Relaxed structures from a DFT study of NO adsorbed on bare bixbyite Y2O3(111)

They can include metastable forms and reference structures, such as a clean host or a free molecule. Learned potentials proposed many of the starting structures, and made any amorphous part.

A slab (NO73Y48, net moment 1 μB), relaxed in r2SCAN+rVV10 with the first 40 atoms held:
122
Lattice="14.9658 0 0 -7.4829 12.9608 0 0 0 25" pbc="T T F"
O -0.028 6.558 5
O -1.793 9.699 5
O 1.81 9.658 5.001
O 3.585 6.307 5.317
O -3.818 6.697 5.316
O 0.222 12.912 5.317
O 9.199 3.11 5.449
O 7.665 6.412 5.45
O 10.955 0.029 5.457
O 5.573 3.434 5.451
O 2.027 3.454 5.459
O 9.457 9.473 5.458
Y 7.277 2.026 5.811
Y 9.565 5.29 5.811
Y 5.596 5.64 5.811
Y -0.003 8.639 5.75
Y -1.866 5.791 5.893
Y 3.393 8.45 5.894
Y -1.538 11.675 5.894
Y 11.103 2.109 6.04
Y 3.754 2.286 6.041
Y 1.62 5.535 6.039
Y 7.582 8.562 6.041
Y -3.504 8.785 6.039
Y 1.873 11.597 6.039
Y 0.318 2.337 6.259
Y -5.621 11.512 6.259
Y 5.294 12.068 6.259
O 1.976 0.774 6.368
O 13.301 1.325 6.368
O 7.161 10.857 6.368
O 5.379 0.816 6.641
O 11.563 4.25 6.64
O 5.496 7.889 6.642
O -0.355 4.382 6.806
O 3.86 10.463 6.805
O -3.515 11.072 6.805
O -1.696 7.598 7.076
O 1.743 7.694 7.076
O -0.058 10.624 7.076
O 7.548 2.282 7.973
O 5.677 5.272 7.971
O 9.209 5.402 7.975
O 10.998 1.896 8.218
O 3.62 2.481 8.209
O 7.821 8.573 8.211
O 0.285 2.107 8.445
O 1.996 5.134 8.358
O -4.049 8.657 8.358
O -5.802 11.649 8.442
O 2.035 12.136 8.359
O 5.515 12.153 8.436
Y 2.134 0.876 8.825
Y 5.577 1.338 8.81
Y 11.012 4.159 8.81
Y 5.847 7.45 8.806
Y 7.172 10.667 8.831
Y 13.131 1.398 8.862
Y -0.005 4.324 9.019
Y 7.475 4.322 9.007
Y -3.739 10.799 9.017
Y 3.746 10.799 9.018
Y 9.098 1.185 9.209
Y 3.941 4.476 9.207
Y 1.823 7.246 9.21
Y 9.383 7.298 9.223
Y -2.143 7.762 9.201
Y 0.313 10.928 9.21
O -0.296 6.533 9.601
O 1.988 9.457 9.629
O -1.685 9.948 9.595
O -2.013 3.499 9.687
O 5.459 9.452 9.674
O -3.447 12.949 9.68
O 7.136 0.064 9.823
O 11.334 6.151 9.821
O 3.955 6.728 9.804
O 5.75 3.238 10.044
O 9.269 3.373 10.044
O 7.405 6.355 10.05
O 13.199 0.909 11.002
O 1.676 1.04 10.959
O 7.511 10.993 10.971
O 0.346 4.266 11.233
O -3.972 10.531 11.23
O 3.697 11.151 11.205
O 9.439 0.769 11.373
O 3.386 4.368 11.366
O 9.579 7.831 11.386
O 1.647 7.342 11.687
O -1.991 7.867 11.666
O 0.315 10.752 11.651
Y -0.325 6.314 11.783
Y 2.222 9.585 11.824
Y -1.859 10.086 11.775
Y 7.375 0.072 12.005
Y -1.638 3.11 11.994
Y 11.203 6.359 11.995
Y 3.83 6.503 11.976
Y 5.609 9.948 11.972
Y -3.974 12.817 11.992
Y 1.861 2.86 12.139
Y 9.018 9.933 12.134
Y 0.038 0.044 12.233
Y 11.429 0.23 12.175
Y 9.327 3.035 12.212
Y 5.389 3.345 12.21
Y 7.669 6.614 12.217
O 4.039 8.562 12.466
O 7.277 2.228 12.574
O -2.036 5.191 12.576
O 9.37 5.224 12.582
O 5.751 5.52 12.567
O -1.982 12.124 12.578
O 3.803 1.942 12.711
O 11.338 2.386 12.669
O 7.264 8.692 12.708
O 0.025 2.083 13.026
O -5.701 11.915 13.016
O 5.721 11.976 13.184
N 4.754 11.202 14.028
O 3.621 11.827 14.029

A slab (NO73Y48, net moment 1 μB), relaxed in r2SCAN+rVV10 with the first 40 atoms held:
122
Lattice="14.9658 0 0 -7.4829 12.9608 0 0 0 25" pbc="T T F"
O -0.028 6.558 5
O -1.793 9.699 5
O 1.81 9.658 5.001
O 3.585 6.307 5.317
O -3.818 6.697 5.316
O 0.222 12.912 5.317
O 9.199 3.11 5.449
O 7.665 6.412 5.45
O 10.955 0.029 5.457
O 5.573 3.434 5.451
O 2.027 3.454 5.459
O 9.457 9.473 5.458
Y 7.277 2.026 5.811
Y 9.565 5.29 5.811
Y 5.596 5.64 5.811
Y -0.003 8.639 5.75
Y -1.866 5.791 5.893
Y 3.393 8.45 5.894
Y -1.538 11.675 5.894
Y 11.103 2.109 6.04
Y 3.754 2.286 6.041
Y 1.62 5.535 6.039
Y 7.582 8.562 6.041
Y -3.504 8.785 6.039
Y 1.873 11.597 6.039
Y 0.318 2.337 6.259
Y -5.621 11.512 6.259
Y 5.294 12.068 6.259
O 1.976 0.774 6.368
O 13.301 1.325 6.368
O 7.161 10.857 6.368
O 5.379 0.816 6.641
O 11.563 4.25 6.64
O 5.496 7.889 6.642
O -0.355 4.382 6.806
O 3.86 10.463 6.805
O -3.515 11.072 6.805
O -1.696 7.598 7.076
O 1.743 7.694 7.076
O -0.058 10.624 7.076
O 7.552 2.28 7.978
O 5.679 5.273 7.978
O 9.207 5.402 7.978
O 10.995 1.897 8.213
O 3.626 2.483 8.214
O 7.82 8.573 8.213
O 0.289 2.111 8.44
O 2.005 5.13 8.359
O -4.048 8.654 8.357
O -5.803 11.65 8.437
O 2.031 12.132 8.355
O 5.504 12.156 8.438
Y 2.135 0.877 8.834
Y 5.58 1.335 8.813
Y 13.132 1.41 8.839
Y 11.011 4.159 8.808
Y 5.851 7.456 8.809
Y 7.169 10.668 8.832
Y -0.003 4.32 9.019
Y 7.48 4.318 9.017
Y -3.748 10.8 9.012
Y 3.737 10.797 9.018
Y 9.108 1.179 9.226
Y 3.947 4.476 9.223
Y 1.827 7.231 9.205
Y 9.382 7.298 9.226
Y -2.142 7.758 9.201
Y 0.305 10.929 9.194
O -0.294 6.53 9.602
O 1.97 9.446 9.607
O -1.69 9.948 9.603
O -2.013 3.509 9.678
O 5.446 9.463 9.673
O -3.442 12.943 9.677
O 7.145 0.058 9.828
O 11.334 6.152 9.819
O 3.964 6.739 9.821
O 5.753 3.235 10.056
O 9.281 3.366 10.055
O 7.407 6.356 10.057
O 13.207 0.942 10.965
O 1.689 1.04 10.96
O 7.535 10.974 10.959
O 0.349 4.258 11.232
O -3.989 10.528 11.224
O 3.629 11.133 11.226
O 9.464 0.753 11.386
O 3.397 4.383 11.391
O 9.583 7.822 11.396
O 1.665 7.314 11.677
O -1.99 7.859 11.668
O 0.29 10.705 11.654
Y -0.322 6.303 11.782
Y 2.214 9.529 11.802
Y -1.911 10.077 11.776
Y 7.387 0.092 12.019
Y -1.63 3.101 11.997
Y 11.205 6.347 11.994
Y 3.858 6.521 11.994
Y 5.613 10.004 11.992
Y -3.986 12.819 11.995
Y 1.858 2.847 12.142
Y 9.01 9.923 12.145
Y 11.556 0.181 12.156
Y 9.367 2.999 12.222
Y 5.393 3.349 12.222
Y 7.682 6.61 12.225
Y 14.96 0 12.286
O 7.294 2.23 12.586
O -2.032 5.183 12.576
O 9.385 5.203 12.585
O 5.762 5.523 12.585
O 4.026 8.599 12.57
O -1.977 12.119 12.569
O 3.811 1.94 12.719
O 11.373 2.33 12.721
O 7.257 8.685 12.72
O 0.021 2.08 13.034
O -5.695 11.9 13.033
O 5.67 11.938 13.037
N 1.123 11.221 13.648
O 0.536 10.699 14.51

A slab (NO73Y48, net moment 1 μB), relaxed in r2SCAN+rVV10 with the first 40 atoms held:
122
Lattice="14.9658 0 0 -7.4829 12.9608 0 0 0 25" pbc="T T F"
O -0.028 6.558 5
O -1.793 9.699 5
O 1.81 9.658 5.001
O 3.585 6.307 5.317
O -3.818 6.697 5.316
O 0.222 12.912 5.317
O 9.199 3.11 5.449
O 7.665 6.412 5.45
O 10.955 0.029 5.457
O 5.573 3.434 5.451
O 2.027 3.454 5.459
O 9.457 9.473 5.458
Y 7.277 2.026 5.811
Y 9.565 5.29 5.811
Y 5.596 5.64 5.811
Y -0.003 8.639 5.75
Y -1.866 5.791 5.893
Y 3.393 8.45 5.894
Y -1.538 11.675 5.894
Y 11.103 2.109 6.04
Y 3.754 2.286 6.041
Y 1.62 5.535 6.039
Y 7.582 8.562 6.041
Y -3.504 8.785 6.039
Y 1.873 11.597 6.039
Y 0.318 2.337 6.259
Y -5.621 11.512 6.259
Y 5.294 12.068 6.259
O 1.976 0.774 6.368
O 13.301 1.325 6.368
O 7.161 10.857 6.368
O 5.379 0.816 6.641
O 11.563 4.25 6.64
O 5.496 7.889 6.642
O -0.355 4.382 6.806
O 3.86 10.463 6.805
O -3.515 11.072 6.805
O -1.696 7.598 7.076
O 1.743 7.694 7.076
O -0.058 10.624 7.076
O 7.554 2.28 7.977
O 5.679 5.274 7.978
O 9.208 5.4 7.977
O 10.996 1.896 8.213
O 3.625 2.486 8.213
O 7.819 8.575 8.216
O 0.29 2.111 8.439
O 2.005 5.128 8.358
O -4.048 8.653 8.357
O -5.803 11.652 8.437
O 2.031 12.132 8.358
O 5.505 12.156 8.441
Y 2.135 0.876 8.83
Y 5.58 1.341 8.807
Y 13.134 1.411 8.833
Y 11.012 4.16 8.81
Y 5.851 7.457 8.81
Y 7.174 10.671 8.846
Y -0.004 4.32 9.018
Y 7.48 4.318 9.014
Y -3.745 10.798 9.015
Y 3.737 10.798 9.018
Y 9.109 1.179 9.223
Y 3.948 4.478 9.225
Y 1.825 7.226 9.202
Y 9.383 7.296 9.222
Y -2.142 7.762 9.204
Y 0.301 10.926 9.205
O -0.296 6.526 9.597
O 1.97 9.441 9.599
O -1.691 9.948 9.606
O -2.013 3.506 9.678
O 5.445 9.465 9.679
O -3.439 12.949 9.671
O 7.142 0.063 9.82
O 11.335 6.151 9.822
O 3.964 6.74 9.821
O 5.753 3.237 10.054
O 9.281 3.362 10.053
O 7.407 6.351 10.053
O 13.22 0.939 10.961
O 1.687 1.027 10.961
O 7.541 10.977 10.973
O 0.348 4.254 11.23
O -3.987 10.543 11.216
O 3.615 11.134 11.23
O 9.465 0.746 11.39
O 3.394 4.386 11.392
O 9.581 7.816 11.388
O 1.658 7.311 11.667
O -1.985 7.861 11.665
O 0.305 10.735 11.674
Y -0.325 6.301 11.777
Y 2.178 9.53 11.779
Y -1.889 10.085 11.791
Y 7.383 0.072 11.992
Y -1.628 3.103 11.995
Y 11.206 6.352 11.998
Y 3.855 6.529 11.995
Y 5.604 9.998 11.993
Y -3.97 12.822 11.972
Y 11.563 0.186 12.141
Y 1.857 2.843 12.138
Y 9.364 2.996 12.221
Y 5.396 3.346 12.221
Y 7.679 6.599 12.22
Y 9.031 9.884 12.159
Y 7.466 12.957 12.273
O 7.295 2.224 12.581
O -2.033 5.182 12.577
O 9.388 5.199 12.582
O 5.758 5.522 12.584
O 4.002 8.608 12.576
O -1.982 12.137 12.564
O 3.811 1.938 12.708
O 11.375 2.328 12.715
O 7.244 8.67 12.696
O 0.02 2.072 13.029
O 5.666 11.941 13.035
O -5.684 11.918 13.068
N -4.72 10.313 14.32
O -4.692 10.62 15.436

A slab (NO73Y48, net moment 1 μB), relaxed in r2SCAN+rVV10 with the first 40 atoms held:
122
Lattice="14.9658 0 0 -7.4829 12.9608 0 0 0 25" pbc="T T F"
O -0.028 6.558 5
O -1.793 9.699 5
O 1.81 9.658 5.001
O 3.585 6.307 5.317
O -3.818 6.697 5.316
O 0.222 12.912 5.317
O 9.199 3.11 5.449
O 7.665 6.412 5.45
O 10.955 0.029 5.457
O 5.573 3.434 5.451
O 2.027 3.454 5.459
O 9.457 9.473 5.458
Y 7.277 2.026 5.811
Y 9.565 5.29 5.811
Y 5.596 5.64 5.811
Y -0.003 8.639 5.75
Y -1.866 5.791 5.893
Y 3.393 8.45 5.894
Y -1.538 11.675 5.894
Y 11.103 2.109 6.04
Y 3.754 2.286 6.041
Y 1.62 5.535 6.039
Y 7.582 8.562 6.041
Y -3.504 8.785 6.039
Y 1.873 11.597 6.039
Y 0.318 2.337 6.259
Y -5.621 11.512 6.259
Y 5.294 12.068 6.259
O 1.976 0.774 6.368
O 13.301 1.325 6.368
O 7.161 10.857 6.368
O 5.379 0.816 6.641
O 11.563 4.25 6.64
O 5.496 7.889 6.642
O -0.355 4.382 6.806
O 3.86 10.463 6.805
O -3.515 11.072 6.805
O -1.696 7.598 7.076
O 1.743 7.694 7.076
O -0.058 10.624 7.076
O 7.555 2.279 7.979
O 5.681 5.272 7.978
O 9.205 5.399 7.977
O 10.995 1.895 8.213
O 3.626 2.483 8.212
O 7.819 8.574 8.213
O 0.29 2.113 8.439
O 2.006 5.129 8.358
O -4.049 8.656 8.358
O -5.802 11.649 8.438
O 2.03 12.132 8.357
O 5.502 12.156 8.439
Y 2.134 0.876 8.832
Y 5.578 1.337 8.81
Y 13.134 1.412 8.836
Y 11.011 4.159 8.807
Y 5.851 7.456 8.809
Y 7.17 10.669 8.832
Y -0.003 4.324 9.02
Y 7.48 4.317 9.018
Y -3.742 10.798 9.016
Y 3.734 10.796 9.021
Y 9.11 1.179 9.229
Y 3.947 4.476 9.219
Y 1.826 7.231 9.205
Y 9.382 7.298 9.225
Y -2.142 7.76 9.206
Y 0.302 10.925 9.189
O -0.292 6.53 9.602
O 1.967 9.446 9.607
O -1.688 9.949 9.613
O -2.013 3.51 9.677
O 5.445 9.464 9.674
O -3.443 12.943 9.674
O 7.144 0.064 9.826
O 11.328 6.149 9.815
O 3.966 6.736 9.818
O 5.753 3.233 10.055
O 9.281 3.362 10.057
O 7.406 6.355 10.057
O 13.213 0.944 10.961
O 1.689 1.044 10.957
O 7.537 10.973 10.959
O 0.348 4.264 11.234
O -3.982 10.523 11.233
O 3.627 11.132 11.238
O 9.46 0.747 11.401
O 3.399 4.381 11.388
O 9.581 7.823 11.394
O -2 7.851 11.637
O 0.312 10.754 11.627
O 1.672 7.309 11.667
Y -0.324 6.311 11.786
Y 2.226 9.51 11.81
Y -1.918 10.071 11.803
Y 7.37 0.11 12.006
Y -1.626 3.107 11.995
Y 11.205 6.348 11.989
Y 3.861 6.515 11.99
Y 5.618 10.006 11.992
Y -3.989 12.823 11.991
Y 1.857 2.85 12.141
Y 9.012 9.922 12.148
Y 11.566 0.187 12.151
Y 9.369 3.003 12.225
Y 5.39 3.351 12.221
Y 7.683 6.611 12.225
Y -0.002 0.003 12.285
O -1.98 12.132 12.545
O 7.293 2.239 12.586
O -2.032 5.186 12.575
O 9.384 5.204 12.584
O 5.764 5.522 12.584
O 4.038 8.592 12.562
O 3.809 1.942 12.719
O 11.376 2.334 12.717
O 7.26 8.687 12.723
O 0.021 2.081 13.033
O -5.695 11.902 13.031
O 5.673 11.942 13.036
N 0.555 10.357 13.582
O -0.385 9.738 13.962
